Relaxed surfaces of Ni2Ga3 (P-3m1)

Miller indices refer to the conventional cell with roughly a = 4.0 Å, c = 4.9 Å. A slab's termination, or an adsorbate's site, needn't be the most stable one. Unless it was free, the lattice is the bulk crystal's, which may come from another functional.

A (11-20) slab (15 Ga and 10 Ni atoms), relaxed in r2SCAN:
25
Lattice="4.8459 0 0 0 6.9687 0 0 0 22.0267" pbc="T T F"
Ga 0 3.484 6.898
Ga 3.115 1.112 6.961
Ga 1.731 5.857 6.961
Ni 0.67 1.166 7.066
Ni 4.176 5.802 7.066
Ga 0 0 9.021
Ga 1.752 2.331 8.95
Ni 4.163 2.339 9.047
Ni 0.683 4.629 9.047
Ga 3.094 4.638 8.95
Ni 0.697 1.158 11.013
Ga 3.093 1.173 11.013
Ga 0 3.484 11.013
Ga 1.753 5.796 11.013
Ni 4.149 5.811 11.013
Ga 0 0 13.005
Ni 4.163 2.339 12.979
Ni 0.683 4.629 12.979
Ga 1.752 2.331 13.077
Ga 3.094 4.638 13.077
Ni 0.67 1.166 14.961
Ni 4.176 5.802 14.961
Ga 3.115 1.112 15.065
Ga 0 3.484 15.128
Ga 1.731 5.857 15.065

A (11-20) slab with H added as an adsorbate (30 Ga, 1 H and 20 Ni atoms), relaxed in r2SCAN with the first 30 atoms held:
51
Lattice="4.8459 6.9687 0 -4.8459 6.9687 0 0 0 22.0267" pbc="T T F"
Ga 0 3.484 5.648
Ga 0 10.453 5.648
Ga -3.115 5.857 5.711
Ga 1.731 5.857 5.711
Ga -1.731 8.081 5.711
Ga 3.115 8.081 5.711
Ni 0.67 1.166 5.816
Ni -0.67 5.802 5.816
Ni 0.67 8.135 5.816
Ni -0.67 12.771 5.816
Ga -1.752 4.638 7.7
Ga 3.094 4.638 7.7
Ga -3.094 9.299 7.7
Ga 1.752 9.299 7.7
Ga 0 0 7.771
Ni -0.683 2.339 7.797
Ni 0.683 4.629 7.797
Ga 0 6.969 7.771
Ni -0.683 9.308 7.797
Ni 0.683 11.598 7.797
Ni 0.697 1.158 9.763
Ga 0 3.484 9.763
Ga -3.093 5.796 9.763
Ni -0.697 5.811 9.763
Ga 1.753 5.796 9.763
Ga -1.753 8.141 9.763
Ni 0.697 8.126 9.763
Ga 3.093 8.141 9.763
Ga 0 10.453 9.763
Ni -0.697 12.78 9.763
Ga 0 0 11.746
Ni 0.691 4.634 11.741
Ni -0.691 9.303 11.741
Ni -0.683 2.325 11.756
Ga -1.731 4.617 11.795
Ga 0 6.969 11.757
Ga 1.731 9.32 11.795
Ni 0.683 11.612 11.756
Ga 3.097 4.641 11.858
Ga -3.097 9.296 11.858
Ni -0.654 5.802 13.721
Ni 0.654 8.135 13.721
Ni 0.62 1.134 13.769
Ga -3.062 5.796 13.785
Ga 3.062 8.142 13.785
Ni -0.62 12.803 13.769
Ga 0.018 3.491 13.889
Ga 1.745 5.869 13.858
Ga -1.745 8.068 13.858
Ga -0.018 10.446 13.889
H 0 0 14.789

A (11-20) slab with H added as an adsorbate (30 Ga, 1 H and 20 Ni atoms), relaxed in r2SCAN with the first 30 atoms held:
51
Lattice="4.8459 6.9687 0 -4.8459 6.9687 0 0 0 22.0267" pbc="T T F"
Ga 0 3.484 5.648
Ga 0 10.453 5.648
Ga -3.115 5.857 5.711
Ga 1.731 5.857 5.711
Ga -1.731 8.081 5.711
Ga 3.115 8.081 5.711
Ni 0.67 1.166 5.816
Ni -0.67 5.802 5.816
Ni 0.67 8.135 5.816
Ni -0.67 12.771 5.816
Ga -1.752 4.638 7.7
Ga 3.094 4.638 7.7
Ga -3.094 9.299 7.7
Ga 1.752 9.299 7.7
Ga 0 0 7.771
Ni -0.683 2.339 7.797
Ni 0.683 4.629 7.797
Ga 0 6.969 7.771
Ni -0.683 9.308 7.797
Ni 0.683 11.598 7.797
Ni 0.697 1.158 9.763
Ga 0 3.484 9.763
Ga -3.093 5.796 9.763
Ni -0.697 5.811 9.763
Ga 1.753 5.796 9.763
Ga -1.753 8.141 9.763
Ni 0.697 8.126 9.763
Ga 3.093 8.141 9.763
Ga 0 10.453 9.763
Ni -0.697 12.78 9.763
Ni -0.671 2.328 11.745
Ga 0.044 6.966 11.748
Ni 0.683 11.597 11.732
Ga -1.752 4.632 11.802
Ni 0.684 4.626 11.757
Ga 3.096 4.648 11.846
Ga -4.82 6.977 11.775
Ga -3.096 9.315 11.775
Ni -0.699 9.296 11.756
Ga 1.758 9.298 11.828
Ni -0.688 5.827 13.712
Ni 0.683 8.143 13.722
Ni -0.659 12.786 13.727
Ni 0.689 1.247 13.776
Ga -3.115 5.825 13.814
Ga 1.728 5.868 13.844
Ga -1.696 8.062 13.84
Ga -0.102 3.514 13.877
Ga 3.117 8.087 13.861
Ga 0.016 10.458 13.874
H -3.105 8.81 14.745

A (11-20) slab with CO added as an adsorbate (1 C, 30 Ga, 20 Ni and 1 O atoms), relaxed in r2SCAN with the first 30 atoms held:
52
Lattice="4.8459 6.9687 0 -4.8459 6.9687 0 0 0 22.0267" pbc="T T F"
Ga 0 3.484 5.648
Ga 0 10.453 5.648
Ga -3.115 5.857 5.711
Ga 1.731 5.857 5.711
Ga -1.731 8.081 5.711
Ga 3.115 8.081 5.711
Ni 0.67 1.166 5.816
Ni -0.67 5.802 5.816
Ni 0.67 8.135 5.816
Ni -0.67 12.771 5.816
Ga -1.752 4.638 7.7
Ga 3.094 4.638 7.7
Ga -3.094 9.299 7.7
Ga 1.752 9.299 7.7
Ga 0 0 7.771
Ni -0.683 2.339 7.797
Ni 0.683 4.629 7.797
Ga 0 6.969 7.771
Ni -0.683 9.308 7.797
Ni 0.683 11.598 7.797
Ni 0.697 1.158 9.763
Ga 0 3.484 9.763
Ga -3.093 5.796 9.763
Ni -0.697 5.811 9.763
Ga 1.753 5.796 9.763
Ga -1.753 8.141 9.763
Ni 0.697 8.126 9.763
Ga 3.093 8.141 9.763
Ga 0 10.453 9.763
Ni -0.697 12.78 9.763
Ni 0.685 4.64 11.721
Ga 0.025 6.967 11.746
Ni -0.691 9.305 11.734
Ni 0.685 11.602 11.73
Ni -0.662 2.315 11.794
Ga -1.745 4.637 11.784
Ga 3.088 4.646 11.838
Ga -4.808 6.982 11.797
Ga -3.102 9.306 11.835
Ga 1.743 9.314 11.813
Ni -0.695 5.833 13.714
Ni 0.661 8.132 13.718
Ni -0.681 12.751 13.721
Ga -0.057 3.568 13.841
Ga -3.112 5.783 13.795
Ga -1.725 8.06 13.764
Ga 3.065 8.058 13.762
Ni 0.627 1.233 13.936
Ga 1.71 5.838 13.884
Ga -0.016 10.437 13.878
C 0.777 1.326 15.679
O 0.879 1.357 16.82

A (11-20) slab with CO added as an adsorbate (1 C, 30 Ga, 20 Ni and 1 O atoms), relaxed in r2SCAN with the first 30 atoms held:
52
Lattice="4.8459 6.9687 0 -4.8459 6.9687 0 0 0 22.0267" pbc="T T F"
Ga 0 3.484 5.648
Ga 0 10.453 5.648
Ga -3.115 5.857 5.711
Ga 1.731 5.857 5.711
Ga -1.731 8.081 5.711
Ga 3.115 8.081 5.711
Ni 0.67 1.166 5.816
Ni -0.67 5.802 5.816
Ni 0.67 8.135 5.816
Ni -0.67 12.771 5.816
Ga -1.752 4.638 7.7
Ga 3.094 4.638 7.7
Ga -3.094 9.299 7.7
Ga 1.752 9.299 7.7
Ga 0 0 7.771
Ni -0.683 2.339 7.797
Ni 0.683 4.629 7.797
Ga 0 6.969 7.771
Ni -0.683 9.308 7.797
Ni 0.683 11.598 7.797
Ni 0.697 1.158 9.763
Ga 0 3.484 9.763
Ga -3.093 5.796 9.763
Ni -0.697 5.811 9.763
Ga 1.753 5.796 9.763
Ga -1.753 8.141 9.763
Ni 0.697 8.126 9.763
Ga 3.093 8.141 9.763
Ga 0 10.453 9.763
Ni -0.697 12.78 9.763
Ga 0 0 11.767
Ni -0.681 2.316 11.756
Ga -1.709 4.602 11.756
Ni 0.705 4.633 11.753
Ga 0 6.969 11.753
Ni -0.705 9.304 11.753
Ga 1.709 9.335 11.756
Ni 0.681 11.622 11.756
Ga 3.103 4.646 11.857
Ga -3.103 9.291 11.857
Ga -3.012 5.689 13.739
Ni -0.638 5.801 13.715
Ni 0.638 8.136 13.715
Ga 3.012 8.248 13.739
Ni 0.576 1.129 13.852
Ga 0.035 3.503 13.906
Ga 1.762 5.896 13.88
Ga -1.762 8.041 13.88
Ga -0.035 10.435 13.906
Ni -0.576 12.808 13.852
C 0 0 15.276
O 0 0 16.442
